Relaxed structures from a DFT study of F at the coincidence interface of Ir(111) with N-terminated TiN(111)

They can include metastable forms and reference structures, such as a clean host or a free molecule. Learned potentials proposed many of the starting structures, and made any amorphous part.

A periodic cell (Ir93N52Ti39), relaxed in r2SCAN with the first 42 atoms held:
184
Lattice="10.8748 0 0 -5.4374 9.4178 0 0.0246 1.0838 21.7513" pbc="T T T"
Ti 7.55 0.943 17.796
Ti -0.409 1.743 17.827
Ti 2.505 2.425 17.762
Ti 5.468 3.04 17.786
Ti 0.479 4.67 17.812
Ti 3.389 5.272 17.8
Ti 1.255 7.512 17.805
Ti 4.16 8.182 17.803
Ti -3.866 8.955 17.81
Ti -0.899 9.644 17.826
Ti 8.428 3.881 17.874
Ti 6.262 5.952 17.871
Ti -1.74 6.808 17.893
N 5.825 1.366 18.747
N 0.884 2.955 18.691
N 3.794 3.553 18.684
N -2.586 10.158 18.69
N 8.801 2.199 18.814
N 6.695 4.219 18.769
N -1.159 5.136 18.775
N 1.765 5.807 18.752
N 4.616 6.474 18.802
N -3.465 7.292 18.777
N -0.461 7.974 18.8
N 5.375 9.483 18.754
N 2.506 8.688 18.97
Ir 9.23 3.09 20.644
Ir 5.172 5.687 20.643
Ir -1.414 7.909 20.645
Ir 1.109 3.146 20.675
Ir 3.842 3.274 20.67
Ir 6.533 3.368 20.664
Ir -0.319 5.431 20.665
Ir 2.393 5.567 20.666
Ir 1.184 7.924 20.712
Ir 3.858 7.929 20.713
Ir 6.763 7.881 20.669
Ir 2.51 10.25 20.707
Ir 5.287 10.157 20.667
Ir -2.848 10.258 20.674
Ir -0.138 10.369 20.663
Ir 7.953 5.562 20.823
Ir -0.217 1.331 1.111
Ir 7.905 1.344 1.106
Ir 2.506 1.365 1.101
Ir 5.203 1.402 1.112
Ir 1.124 3.683 1.112
Ir 3.842 3.728 1.115
Ir -0.182 6.049 1.112
Ir 2.501 6.052 1.142
Ir 5.237 6.098 1.109
Ir -4.246 8.423 1.109
Ir -1.542 8.442 1.116
Ir 1.141 8.433 1.137
Ir 3.882 8.417 1.134
Ir -1.587 3.667 1.151
Ir 6.544 3.743 1.156
Ir -2.876 6.087 1.152
Ir 1.159 0.603 3.332
Ir 3.87 0.611 3.334
Ir 6.587 0.594 3.315
Ir 9.31 0.584 3.321
Ir -0.209 2.944 3.331
Ir 2.508 2.957 3.341
Ir 1.164 5.304 3.341
Ir 3.89 5.32 3.337
Ir 6.611 5.316 3.347
Ir -2.908 7.664 3.337
Ir -0.197 7.667 3.344
Ir 2.523 7.657 3.327
Ir 5.252 7.664 3.319
Ir 7.959 2.935 3.354
Ir 5.24 2.96 3.374
Ir -1.558 5.298 3.36
Ir 5.251 9.261 5.549
Ir 1.18 2.189 5.569
Ir 3.881 2.195 5.57
Ir 6.598 2.17 5.561
Ir 9.33 2.174 5.564
Ir -0.174 4.532 5.558
Ir 5.268 4.545 5.564
Ir 7.978 4.522 5.572
Ir 2.548 4.557 5.554
Ir -1.544 6.883 5.56
Ir 1.175 6.895 5.559
Ir 3.905 6.911 5.564
Ir 6.624 6.901 5.565
Ir -0.209 9.245 5.554
Ir -2.916 9.258 5.559
Ir 2.517 9.251 5.553
Ir -0.163 1.416 7.79
Ir 5.207 1.433 7.781
Ir 7.96 1.379 7.775
Ir 2.516 1.462 7.802
Ir -1.504 3.723 7.78
Ir 6.632 3.706 7.779
Ir 1.248 3.803 7.778
Ir 3.954 3.807 7.772
Ir -2.885 6.068 7.782
Ir -0.157 6.126 7.777
Ir 5.321 6.126 7.776
Ir 2.598 6.178 7.775
Ir -4.27 8.509 7.782
Ir -1.592 8.483 7.779
Ir 1.141 8.511 7.768
Ir 3.921 8.518 7.753
Ir 3.632 0.608 9.949
Ir 6.429 0.773 9.928
Ir 0.046 3.029 9.926
Ir 2.8 3.175 9.948
Ir 6.689 5.057 9.931
Ir -1.465 5.257 9.937
Ir 1.326 5.473 9.945
Ir -2.998 7.569 9.921
Ir -0.262 7.75 9.936
Ir 2.515 7.931 9.921
Ir 8.22 2.744 9.954
Ir 4.088 5.737 10.004
Ir 5.266 8.251 9.971
N 5.382 9.283 11.679
N 2.861 0.626 11.793
N 5.866 1.352 11.763
N 8.725 2.094 11.78
N 0.722 2.772 11.777
N 3.647 3.49 11.752
N 6.623 4.337 11.796
N 4.503 6.416 11.845
N 2.497 8.591 11.809
N -1.335 5.042 11.91
N 1.579 5.681 11.909
N -3.38 7.206 11.853
N -0.421 7.883 11.908
Ti 4.165 1.807 12.647
Ti 1.163 1.052 12.725
Ti 7.057 2.633 12.687
Ti 1.98 3.94 12.736
Ti 4.895 4.708 12.666
Ti -0.928 3.305 12.764
Ti 7.855 5.53 12.798
Ti -0.063 6.189 12.816
Ti 2.848 6.9 12.784
Ti 5.771 7.652 12.763
Ti -2.11 8.376 12.765
Ti 0.856 9.105 12.777
Ti 3.719 9.836 12.771
N 7.498 0.906 14.075
N -0.466 1.626 14.059
N 2.46 2.348 14.065
N 5.401 3.079 14.056
N 8.32 3.81 14.104
N 0.37 4.527 14.12
N 3.314 5.238 14.095
N 6.242 5.986 14.115
N -1.718 6.722 14.146
N 1.226 7.435 14.131
N 4.148 8.148 14.088
N -3.813 8.879 14.09
N -0.875 9.611 14.085
Ti 3.749 3.574 15.235
Ti 5.838 1.368 15.266
Ti 8.724 2.108 15.283
Ti 0.765 2.845 15.264
Ti 6.667 4.294 15.293
Ti -1.294 5.034 15.33
Ti 1.681 5.754 15.301
Ti 4.599 6.491 15.299
Ti -3.386 7.223 15.321
Ti -0.432 7.921 15.325
Ti 2.502 8.636 15.303
Ti 5.376 9.392 15.287
Ti -2.548 10.109 15.251
N 1.219 1.182 16.449
N 4.161 1.886 16.432
N 2.085 4.073 16.441
N 7.088 2.606 16.48
N -0.865 3.356 16.483
N 5.005 4.783 16.465
N 7.921 5.522 16.524
N -0.005 6.262 16.498
N 2.916 6.974 16.504
N 5.816 7.699 16.497
N -2.119 8.424 16.487
N 0.823 9.146 16.501
N 3.736 9.87 16.507

A periodic cell (FIr92N52Ti39), relaxed in r2SCAN with the first 42 atoms held:
184
Lattice="10.8748 0 0 -5.4374 9.4178 0 0.0246 1.0838 21.7513" pbc="T T T"
Ti 7.55 0.943 17.796
Ti -0.409 1.743 17.827
Ti 2.505 2.425 17.762
Ti 5.468 3.04 17.786
Ti 0.479 4.67 17.812
Ti 3.389 5.272 17.8
Ti 1.255 7.512 17.805
Ti 4.16 8.182 17.803
Ti -3.866 8.955 17.81
Ti -0.899 9.644 17.826
Ti 8.428 3.881 17.874
Ti 6.262 5.952 17.871
Ti -1.74 6.808 17.893
N 5.825 1.366 18.747
N 0.884 2.955 18.691
N 3.794 3.553 18.684
N -2.586 10.158 18.69
N 8.801 2.199 18.814
N 6.695 4.219 18.769
N -1.159 5.136 18.775
N 1.765 5.807 18.752
N 4.616 6.474 18.802
N -3.465 7.292 18.777
N -0.461 7.974 18.8
N 5.375 9.483 18.754
N 2.506 8.688 18.97
Ir 9.23 3.09 20.644
Ir 5.172 5.687 20.643
Ir -1.414 7.909 20.645
Ir 1.109 3.146 20.675
Ir 3.842 3.274 20.67
Ir 6.533 3.368 20.664
Ir -0.319 5.431 20.665
Ir 2.393 5.567 20.666
Ir 1.184 7.924 20.712
Ir 3.858 7.929 20.713
Ir 6.763 7.881 20.669
Ir 2.51 10.25 20.707
Ir 5.287 10.157 20.667
Ir -2.848 10.258 20.674
Ir -0.138 10.369 20.663
Ir 7.953 5.562 20.823
Ir -0.227 1.308 1.113
Ir 2.494 1.342 1.101
Ir 7.894 1.318 1.108
Ir 5.189 1.371 1.108
Ir -1.596 3.641 1.148
Ir 1.113 3.66 1.111
Ir 3.829 3.705 1.119
Ir 6.531 3.718 1.148
Ir -0.189 6.022 1.115
Ir 2.491 6.029 1.136
Ir 5.223 6.075 1.106
Ir -4.26 8.401 1.111
Ir -1.557 8.421 1.125
Ir 1.128 8.408 1.135
Ir 3.87 8.394 1.134
Ir -2.9 6.058 1.165
Ir 6.571 0.549 3.32
Ir 9.292 0.544 3.327
Ir 1.136 0.562 3.334
Ir 3.844 0.56 3.342
Ir -0.227 2.903 3.337
Ir 2.492 2.913 3.347
Ir 7.93 2.895 3.341
Ir 6.578 5.248 3.347
Ir 1.143 5.261 3.332
Ir 3.866 5.268 3.341
Ir -2.939 7.613 3.346
Ir 2.506 7.614 3.325
Ir 5.229 7.615 3.319
Ir 5.21 2.902 3.355
Ir -1.581 5.253 3.356
Ir -0.21 7.619 3.35
Ir -1.566 6.832 5.546
Ir 6.593 6.821 5.544
Ir 1.158 2.136 5.578
Ir 3.843 2.144 5.594
Ir 6.55 2.126 5.565
Ir 9.304 2.11 5.564
Ir -0.192 4.481 5.554
Ir 2.529 4.479 5.569
Ir 5.215 4.46 5.583
Ir 7.961 4.462 5.574
Ir 1.154 6.833 5.556
Ir 3.876 6.811 5.57
Ir -2.947 9.194 5.562
Ir -0.236 9.191 5.553
Ir 2.502 9.189 5.555
Ir 5.216 9.185 5.554
Ir 5.182 1.316 7.736
Ir 6.644 3.674 7.728
Ir 5.26 6.02 7.723
Ir -0.222 1.342 7.79
Ir 7.92 1.317 7.788
Ir 2.496 1.406 7.796
Ir -1.513 3.655 7.786
Ir 1.24 3.765 7.771
Ir -2.902 6.022 7.757
Ir -0.192 6.079 7.767
Ir 2.531 6.103 7.756
Ir -4.328 8.391 7.771
Ir -1.632 8.415 7.778
Ir 1.135 8.44 7.772
Ir 3.88 8.405 7.779
F 4.743 3.66 9.364
Ir 2.799 3.182 9.794
Ir 6.372 0.72 9.93
Ir 8.159 2.708 9.946
Ir 6.714 5.055 9.911
Ir -1.478 5.207 9.931
Ir 1.252 5.403 9.92
Ir 5.084 7.313 9.944
Ir -3.049 7.508 9.936
Ir -0.279 7.715 9.931
Ir 2.505 7.879 9.936
Ir 3.586 0.575 9.962
Ir 0.118 2.907 9.951
Ir -4.646 9.772 9.969
N 3.684 3.6 11.71
N 4.615 6.549 11.744
N 5.893 1.406 11.757
N 8.728 2.152 11.776
N 6.652 4.405 11.8
N 1.638 5.755 11.843
N 2.548 8.671 11.765
N 5.423 9.454 11.774
N 2.956 0.682 11.855
N 0.731 2.86 11.85
N -1.312 5.094 11.912
N -3.324 7.269 11.898
N -0.392 7.928 11.902
Ti 4.214 1.93 12.621
Ti 4.929 4.839 12.64
Ti 7.07 2.689 12.71
Ti 2.055 4.035 12.665
Ti 2.919 6.989 12.733
Ti 1.255 1.171 12.757
Ti -0.919 3.365 12.754
Ti 7.886 5.58 12.813
Ti -0.008 6.233 12.795
Ti 5.84 7.754 12.759
Ti -2.041 8.436 12.802
Ti 0.887 9.159 12.767
Ti 3.756 9.909 12.79
N 5.421 3.127 14.043
N 7.519 0.952 14.078
N -0.446 1.696 14.092
N 2.493 2.414 14.07
N 8.336 3.86 14.114
N 0.397 4.584 14.12
N 3.351 5.303 14.053
N 6.259 6.041 14.11
N 1.262 7.477 14.107
N 4.182 8.206 14.075
N -3.779 8.935 14.114
N -0.835 9.652 14.1
N -1.685 6.759 14.154
Ti 3.773 3.62 15.221
Ti 5.853 1.401 15.26
Ti 8.734 2.154 15.298
Ti 0.79 2.906 15.263
Ti 6.675 4.334 15.299
Ti -1.276 5.079 15.332
Ti 1.711 5.798 15.282
Ti 4.615 6.539 15.282
Ti -3.369 7.26 15.328
Ti -0.394 7.944 15.326
Ti 2.52 8.674 15.296
Ti 5.394 9.438 15.296
Ti -2.512 10.141 15.267
N 1.237 1.216 16.448
N 4.177 1.918 16.433
N 2.101 4.105 16.437
N 7.102 2.635 16.484
N -0.847 3.385 16.483
N 5.015 4.815 16.462
N 7.933 5.549 16.527
N 0.013 6.285 16.497
N 2.929 7 16.499
N 5.829 7.729 16.495
N -2.102 8.45 16.486
N 0.84 9.167 16.501
N 3.75 9.897 16.508

A periodic cell (FIr92N52Ti39), relaxed in r2SCAN with the first 42 atoms held:
184
Lattice="10.8748 0 0 -5.4374 9.4178 0 0.0246 1.0838 21.7513" pbc="T T T"
Ti 7.55 0.943 17.796
Ti -0.409 1.743 17.827
Ti 2.505 2.425 17.762
Ti 5.468 3.04 17.786
Ti 0.479 4.67 17.812
Ti 3.389 5.272 17.8
Ti 1.255 7.512 17.805
Ti 4.16 8.182 17.803
Ti -3.866 8.955 17.81
Ti -0.899 9.644 17.826
Ti 8.428 3.881 17.874
Ti 6.262 5.952 17.871
Ti -1.74 6.808 17.893
N 5.825 1.366 18.747
N 0.884 2.955 18.691
N 3.794 3.553 18.684
N -2.586 10.158 18.69
N 8.801 2.199 18.814
N 6.695 4.219 18.769
N -1.159 5.136 18.775
N 1.765 5.807 18.752
N 4.616 6.474 18.802
N -3.465 7.292 18.777
N -0.461 7.974 18.8
N 5.375 9.483 18.754
N 2.506 8.688 18.97
Ir 9.23 3.09 20.644
Ir 5.172 5.687 20.643
Ir -1.414 7.909 20.645
Ir 1.109 3.146 20.675
Ir 3.842 3.274 20.67
Ir 6.533 3.368 20.664
Ir -0.319 5.431 20.665
Ir 2.393 5.567 20.666
Ir 1.184 7.924 20.712
Ir 3.858 7.929 20.713
Ir 6.763 7.881 20.669
Ir 2.51 10.25 20.707
Ir 5.287 10.157 20.667
Ir -2.848 10.258 20.674
Ir -0.138 10.369 20.663
Ir 7.953 5.562 20.823
Ir -0.221 1.303 1.111
Ir 2.494 1.337 1.103
Ir 7.899 1.313 1.112
Ir 5.189 1.365 1.113
Ir 1.112 3.652 1.115
Ir 3.828 3.7 1.114
Ir 6.528 3.713 1.149
Ir -0.195 6.022 1.111
Ir 2.49 6.022 1.14
Ir 5.222 6.071 1.107
Ir -4.258 8.399 1.111
Ir -1.555 8.41 1.118
Ir 1.128 8.403 1.137
Ir 3.871 8.392 1.137
Ir -1.595 3.639 1.151
Ir -2.89 6.062 1.155
Ir 1.14 0.545 3.347
Ir 6.573 0.542 3.319
Ir 9.287 0.534 3.337
Ir 3.849 0.55 3.349
Ir -0.234 2.897 3.343
Ir 2.488 2.897 3.342
Ir 7.926 2.889 3.341
Ir 1.144 5.253 3.332
Ir 3.87 5.262 3.34
Ir 6.584 5.25 3.334
Ir 2.507 7.607 3.32
Ir 5.228 7.608 3.318
Ir 5.219 2.894 3.354
Ir -1.584 5.247 3.357
Ir -2.94 7.604 3.351
Ir -0.212 7.614 3.354
Ir -0.206 4.457 5.547
Ir 2.51 4.466 5.544
Ir 1.148 6.817 5.548
Ir 1.143 2.106 5.572
Ir 3.851 2.111 5.572
Ir 6.563 2.107 5.567
Ir 9.299 2.102 5.556
Ir 5.225 4.455 5.562
Ir 7.948 4.455 5.577
Ir -1.568 6.822 5.56
Ir 3.874 6.809 5.563
Ir 6.588 6.808 5.557
Ir -2.948 9.178 5.566
Ir -0.238 9.179 5.57
Ir 2.488 9.169 5.582
Ir 5.214 9.167 5.555
Ir -0.204 6.037 7.749
Ir 1.138 8.408 7.714
Ir -0.242 1.32 7.779
Ir 5.179 1.321 7.828
Ir 7.925 1.3 7.774
Ir 2.465 1.351 7.826
Ir 6.582 3.638 7.792
Ir -1.544 3.654 7.771
Ir 1.203 3.718 7.778
Ir 3.89 3.682 7.761
Ir -2.898 6.018 7.784
Ir 5.232 5.958 7.785
Ir 2.527 6.069 7.771
Ir -4.324 8.363 7.785
Ir -1.616 8.392 7.805
Ir 3.881 8.384 7.763
Ir 8.131 2.728 9.935
Ir -0.004 2.919 9.938
Ir 2.708 3.119 9.939
Ir 6.702 5.064 9.931
Ir -1.491 5.217 9.918
Ir 1.28 5.369 9.912
Ir 5.115 7.372 9.942
Ir -3.019 7.509 9.933
Ir 2.582 7.774 9.931
F 0.349 7.929 9.875
Ir 3.63 0.591 9.98
Ir 6.473 0.746 9.973
Ir -4.619 9.791 9.963
N 3.705 3.623 11.665
N 4.616 6.58 11.743
N 2.523 8.688 11.734
N 5.898 1.413 11.776
N 8.731 2.173 11.785
N 0.755 2.887 11.806
N 6.651 4.414 11.805
N 1.618 5.788 11.818
N 5.426 9.472 11.763
N 2.963 0.691 11.857
N -1.305 5.116 11.891
N -3.319 7.285 11.884
N -0.417 7.967 12.029
Ti 4.22 1.945 12.617
Ti 4.929 4.863 12.622
Ti 7.077 2.704 12.716
Ti 2.047 4.078 12.686
Ti 2.909 7.011 12.726
Ti 1.262 1.189 12.755
Ti -0.903 3.389 12.759
Ti 7.896 5.6 12.808
Ti -0.026 6.293 12.791
Ti 5.842 7.77 12.759
Ti -2.031 8.444 12.808
Ti 0.855 9.147 12.774
Ti 3.76 9.917 12.776
N 5.423 3.139 14.046
N 3.35 5.316 14.043
N 7.522 0.963 14.09
N -0.442 1.707 14.079
N 2.492 2.432 14.059
N 8.345 3.871 14.107
N 0.4 4.597 14.115
N 6.26 6.051 14.106
N 1.273 7.485 14.119
N 4.181 8.221 14.067
N -3.78 8.946 14.12
N -0.84 9.683 14.125
N -1.7 6.759 14.169
Ti 3.773 3.632 15.216
Ti 5.854 1.413 15.269
Ti 8.745 2.172 15.3
Ti 0.798 2.912 15.26
Ti 6.676 4.346 15.295
Ti -1.272 5.083 15.329
Ti 1.709 5.806 15.281
Ti 4.612 6.546 15.275
Ti -3.377 7.272 15.329
Ti -0.398 7.953 15.342
Ti 2.526 8.689 15.295
Ti 5.388 9.452 15.292
Ti -2.521 10.158 15.267
N 1.238 1.224 16.449
N 4.177 1.927 16.434
N 2.103 4.112 16.435
N 7.104 2.642 16.482
N -0.845 3.391 16.485
N 5.016 4.823 16.459
N 7.932 5.555 16.525
N 0.014 6.291 16.5
N 2.93 7.006 16.497
N 5.826 7.736 16.493
N -2.104 8.456 16.488
N 0.839 9.174 16.504
N 3.75 9.905 16.509

A periodic cell (FIr93N52Ti39), relaxed in r2SCAN with the first 42 atoms held:
185
Lattice="10.8748 0 0 -5.4374 9.4178 0 0.0246 1.0838 21.7513" pbc="T T T"
Ti 7.55 0.943 17.796
Ti -0.409 1.743 17.827
Ti 2.505 2.425 17.762
Ti 5.468 3.04 17.786
Ti 0.479 4.67 17.812
Ti 3.389 5.272 17.8
Ti 1.255 7.512 17.805
Ti 4.16 8.182 17.803
Ti -3.866 8.955 17.81
Ti -0.899 9.644 17.826
Ti 8.428 3.881 17.874
Ti 6.262 5.952 17.871
Ti -1.74 6.808 17.893
N 5.825 1.366 18.747
N 0.884 2.955 18.691
N 3.794 3.553 18.684
N -2.586 10.158 18.69
N 8.801 2.199 18.814
N 6.695 4.219 18.769
N -1.159 5.136 18.775
N 1.765 5.807 18.752
N 4.616 6.474 18.802
N -3.465 7.292 18.777
N -0.461 7.974 18.8
N 5.375 9.483 18.754
N 2.506 8.688 18.97
Ir 9.23 3.09 20.644
Ir 5.172 5.687 20.643
Ir -1.414 7.909 20.645
Ir 1.109 3.146 20.675
Ir 3.842 3.274 20.67
Ir 6.533 3.368 20.664
Ir -0.319 5.431 20.665
Ir 2.393 5.567 20.666
Ir 1.184 7.924 20.712
Ir 3.858 7.929 20.713
Ir 6.763 7.881 20.669
Ir 2.51 10.25 20.707
Ir 5.287 10.157 20.667
Ir -2.848 10.258 20.674
Ir -0.138 10.369 20.663
Ir 7.953 5.562 20.823
Ir -0.23 1.31 1.111
Ir 2.493 1.343 1.102
Ir 7.893 1.321 1.105
Ir 5.187 1.373 1.109
Ir -1.598 3.645 1.147
Ir 1.11 3.663 1.112
Ir 3.826 3.708 1.113
Ir 6.526 3.72 1.147
Ir -0.197 6.029 1.108
Ir 2.487 6.032 1.139
Ir 5.22 6.078 1.106
Ir -4.258 8.403 1.11
Ir -1.555 8.415 1.113
Ir 1.126 8.41 1.136
Ir 3.868 8.397 1.132
Ir -2.891 6.067 1.152
Ir 9.288 0.55 3.325
Ir 1.13 0.562 3.329
Ir 3.841 0.566 3.342
Ir 6.569 0.557 3.317
Ir -0.236 2.906 3.333
Ir 2.481 2.913 3.338
Ir 5.214 2.908 3.346
Ir 7.926 2.904 3.337
Ir 1.141 5.266 3.333
Ir 3.864 5.277 3.337
Ir 6.582 5.263 3.33
Ir -2.941 7.618 3.348
Ir -0.212 7.628 3.349
Ir 2.503 7.621 3.325
Ir 5.226 7.623 3.316
Ir -1.583 5.26 3.355
Ir 2.499 4.495 5.542
Ir 6.589 6.832 5.547
Ir 1.135 2.13 5.566
Ir 3.842 2.13 5.555
Ir 6.559 2.121 5.559
Ir 9.289 2.12 5.561
Ir -0.208 4.482 5.552
Ir 5.221 4.477 5.552
Ir 7.953 4.475 5.562
Ir -1.569 6.841 5.551
Ir 1.144 6.846 5.558
Ir 3.868 6.836 5.562
Ir -2.953 9.197 5.558
Ir -0.237 9.197 5.559
Ir 2.49 9.195 5.558
Ir 5.21 9.192 5.554
Ir 3.87 3.702 7.723
Ir -0.252 1.343 7.776
Ir 7.911 1.324 7.784
Ir 2.448 1.371 7.807
Ir 5.162 1.372 7.782
Ir -1.553 3.672 7.772
Ir 6.588 3.662 7.758
Ir 1.197 3.757 7.784
Ir -2.911 6.024 7.757
Ir 5.236 6.006 7.751
Ir -0.194 6.076 7.778
Ir 2.546 6.093 7.777
Ir -4.338 8.386 7.776
Ir -1.625 8.419 7.78
Ir 1.118 8.444 7.778
Ir 3.859 8.417 7.766
Ir 6.385 0.714 9.939
Ir -0.003 2.941 9.941
Ir 2.667 3.068 9.912
Ir 6.758 5.098 9.919
Ir -1.502 5.229 9.933
Ir 1.269 5.399 9.932
Ir 5.112 7.421 9.921
Ir -3.018 7.532 9.942
Ir -0.274 7.708 9.936
Ir 2.503 7.877 9.929
Ir 3.618 0.564 9.974
Ir 8.158 2.718 9.95
Ir -4.603 9.826 9.959
F 4.845 4.478 10.304
N 4.62 6.599 11.736
N 5.899 1.396 11.769
N 8.736 2.148 11.784
N 0.718 2.851 11.83
N 3.542 3.426 11.769
N 6.726 4.413 11.839
N 2.554 8.664 11.766
N 5.437 9.453 11.761
N 2.957 0.648 11.871
N -1.302 5.088 11.915
N 1.647 5.74 11.852
N -3.316 7.266 11.906
N -0.381 7.92 11.908
Ti 4.88 4.777 12.37
Ti 4.227 1.859 12.693
Ti 7.081 2.675 12.717
Ti 2.001 4.021 12.734
Ti 2.927 6.977 12.735
Ti 1.261 1.155 12.768
Ti -0.916 3.359 12.782
Ti -0.003 6.226 12.796
Ti 5.849 7.752 12.77
Ti -2.033 8.418 12.815
Ti 0.906 9.144 12.769
Ti 3.771 9.904 12.789
Ti 7.907 5.587 12.852
N 5.421 3.129 14.031
N 3.38 5.287 14.021
N 7.526 0.947 14.082
N -0.442 1.686 14.096
N 2.475 2.395 14.105
N 8.348 3.853 14.125
N 0.394 4.581 14.131
N 6.279 6.05 14.126
N 1.271 7.47 14.11
N 4.189 8.203 14.075
N -3.773 8.931 14.126
N -0.828 9.64 14.113
N -1.675 6.758 14.167
Ti 3.786 3.628 15.204
Ti 5.862 1.388 15.275
Ti 8.736 2.152 15.304
Ti 0.794 2.894 15.279
Ti 6.67 4.335 15.285
Ti -1.269 5.073 15.344
Ti 1.707 5.8 15.289
Ti 4.626 6.521 15.264
Ti -3.364 7.263 15.34
Ti -0.39 7.946 15.327
Ti 2.532 8.67 15.296
Ti 5.394 9.432 15.299
Ti -2.519 10.143 15.281
N 4.184 1.917 16.434
N 2.108 4.106 16.436
N 1.238 1.211 16.458
N 7.102 2.633 16.484
N -0.848 3.382 16.492
N 5.016 4.812 16.458
N 7.934 5.548 16.53
N 0.021 6.283 16.502
N 2.934 6.994 16.495
N 5.831 7.724 16.496
N -2.097 8.448 16.496
N 0.846 9.165 16.506
N 3.752 9.892 16.512

A slab (FIr93N52Ti39), relaxed in r2SCAN with the first 42 atoms held:
185
Lattice="10.8748 0 0 -5.4374 9.4178 0 0 0 32.82" pbc="T T F"
Ti 7.55 0.943 12.436
Ti 2.505 2.425 12.401
Ti 5.468 3.04 12.425
Ti 3.389 5.272 12.439
Ti 1.255 7.512 12.445
Ti 4.16 8.182 12.442
Ti -3.866 8.955 12.449
Ti 4.538 0.226 12.466
Ti -0.409 1.743 12.467
Ti 8.428 3.881 12.514
Ti 0.479 4.67 12.451
Ti 6.262 5.952 12.511
Ti -1.74 6.808 12.533
N 2.851 0.74 13.329
N 0.884 2.955 13.33
N 3.794 3.553 13.324
N 10.812 0.065 13.394
N 5.825 1.366 13.387
N 6.695 4.219 13.409
N -1.159 5.136 13.415
N 1.765 5.807 13.392
N 4.616 6.474 13.442
N -3.465 7.292 13.416
N -0.461 7.974 13.44
N 8.801 2.199 13.454
N 2.506 8.688 13.609
Ir -0.15 0.739 15.307
Ir 2.589 0.84 15.314
Ir 7.947 0.832 15.347
Ir 5.299 0.951 15.302
Ir -1.645 3.09 15.284
Ir 1.109 3.146 15.314
Ir 3.842 3.274 15.309
Ir 6.533 3.368 15.304
Ir -0.319 5.431 15.304
Ir 2.393 5.567 15.305
Ir 5.172 5.687 15.282
Ir -4.112 7.881 15.308
Ir -1.414 7.909 15.284
Ir 1.184 7.924 15.351
Ir 3.858 7.929 15.352
Ir -2.922 5.562 15.462
F 2.086 4.11 3.897
Ti 2.09 4.104 5.659
N 0.822 2.886 6.382
N 3.782 3.615 6.378
N 1.669 5.807 6.391
N 0.015 0.005 6.528
N 2.929 0.718 6.511
N 5.846 1.444 6.525
N 8.789 2.182 6.531
N 6.68 4.352 6.532
N -1.255 5.066 6.526
N 4.602 6.518 6.521
N -3.347 7.236 6.536
N -0.42 7.939 6.535
N 2.513 8.677 6.527
Ti 1.27 1.256 7.221
Ti 4.153 1.963 7.215
Ti -0.795 3.382 7.233
Ti 4.971 4.815 7.228
Ti 0.038 6.228 7.243
Ti 2.914 6.957 7.229
Ti 9.203 0.482 7.257
Ti 7.102 2.656 7.263
Ti -2.939 5.546 7.285
Ti 5.862 7.74 7.276
Ti -2.082 8.436 7.275
Ti 0.833 9.163 7.257
N 4.601 0.213 8.798
N 7.529 0.96 8.794
N -0.399 1.712 8.767
N 2.524 2.346 8.831
N 5.417 3.143 8.767
N 8.347 3.872 8.818
N 3.399 5.353 8.839
N 6.286 6.037 8.822
N -1.693 6.756 8.827
N 1.261 7.455 8.776
N 4.194 8.219 8.801
N -3.762 8.911 8.809
N 0.347 4.61 8.851
Ti 0.846 2.931 9.812
Ti 3.746 3.624 9.801
Ti 1.719 5.772 9.838
Ti 10.847 0.036 9.911
Ti 2.919 0.702 9.88
Ti 5.838 1.383 9.899
Ti 8.745 2.185 9.927
Ti 6.68 4.337 9.922
Ti -1.257 5.076 9.934
Ti 4.623 6.542 9.925
Ti -3.353 7.247 9.932
Ti -0.399 7.926 9.938
Ti 2.528 8.684 9.908
N 9.194 0.481 11.134
N 1.24 1.212 11.087
N 4.189 1.909 11.079
N 7.11 2.634 11.118
N -0.85 3.381 11.119
N 2.102 4.107 11.062
N 5.027 4.823 11.112
N 0.014 6.286 11.134
N 2.93 7.011 11.133
N 5.839 7.741 11.136
N -2.094 8.431 11.132
N 0.843 9.162 11.133
N -2.944 5.549 11.173
Ir 1.195 0.067 17.503
Ir 3.901 0.079 17.518
Ir 6.59 0.082 17.529
Ir 9.326 0.065 17.528
Ir -0.204 2.394 17.505
Ir 2.516 2.42 17.496
Ir 7.92 2.409 17.498
Ir 5.213 2.455 17.502
Ir -1.57 4.728 17.543
Ir 1.135 4.746 17.504
Ir 3.849 4.79 17.509
Ir 6.552 4.806 17.538
Ir -2.876 7.148 17.547
Ir -0.175 7.114 17.515
Ir 2.507 7.117 17.532
Ir 5.238 7.162 17.501
Ir 1.156 1.637 19.725
Ir 3.873 1.646 19.743
Ir 6.591 1.646 19.716
Ir 9.309 1.633 19.723
Ir -0.21 3.986 19.728
Ir 2.51 3.987 19.735
Ir 5.234 3.997 19.744
Ir 7.948 3.988 19.732
Ir -1.568 6.343 19.749
Ir 1.158 6.338 19.734
Ir 6.588 6.345 19.732
Ir 3.871 6.35 19.734
Ir -2.92 8.693 19.741
Ir -0.189 8.707 19.742
Ir 2.519 8.698 19.722
Ir 5.239 8.7 19.714
Ir -4.278 7.921 21.948
Ir -0.21 0.852 21.95
Ir 2.512 0.86 21.963
Ir 5.243 0.852 21.959
Ir 7.955 0.852 21.955
Ir -1.57 3.203 21.957
Ir 1.163 3.205 21.956
Ir 3.874 3.2 21.972
Ir 6.58 3.211 21.954
Ir -0.2 5.549 21.963
Ir -2.922 5.56 21.962
Ir 2.514 5.568 21.967
Ir 5.235 5.563 21.972
Ir -1.564 7.91 21.977
Ir 1.165 7.92 21.963
Ir 3.878 7.908 21.954
Ir 1.132 0.065 24.147
Ir 3.891 0.069 24.146
Ir 1.174 4.784 24.148
Ir -2.927 7.13 24.14
Ir -0.192 7.14 24.143
Ir 6.607 0.077 24.161
Ir 9.312 0.072 24.176
Ir -0.238 2.404 24.189
Ir 2.53 2.43 24.161
Ir 7.952 2.42 24.18
Ir 5.228 2.465 24.198
Ir -1.58 4.757 24.153
Ir 3.879 4.78 24.199
Ir 6.54 4.772 24.197
Ir 2.55 7.107 24.193
Ir 5.206 7.092 24.191
Ir 1.174 1.6 26.3
Ir 3.845 1.604 26.306
Ir 6.617 1.667 26.287
Ir 2.385 3.916 26.295
Ir -0.228 4.027 26.3
Ir 7.923 3.958 26.29
Ir -1.55 6.345 26.325
Ir 1.112 6.337 26.304
Ir 6.706 6.416 26.293
Ir -2.915 8.71 26.328
Ir -0.168 8.719 26.329
Ir 2.554 8.706 26.286
Ir 5.191 8.693 26.29
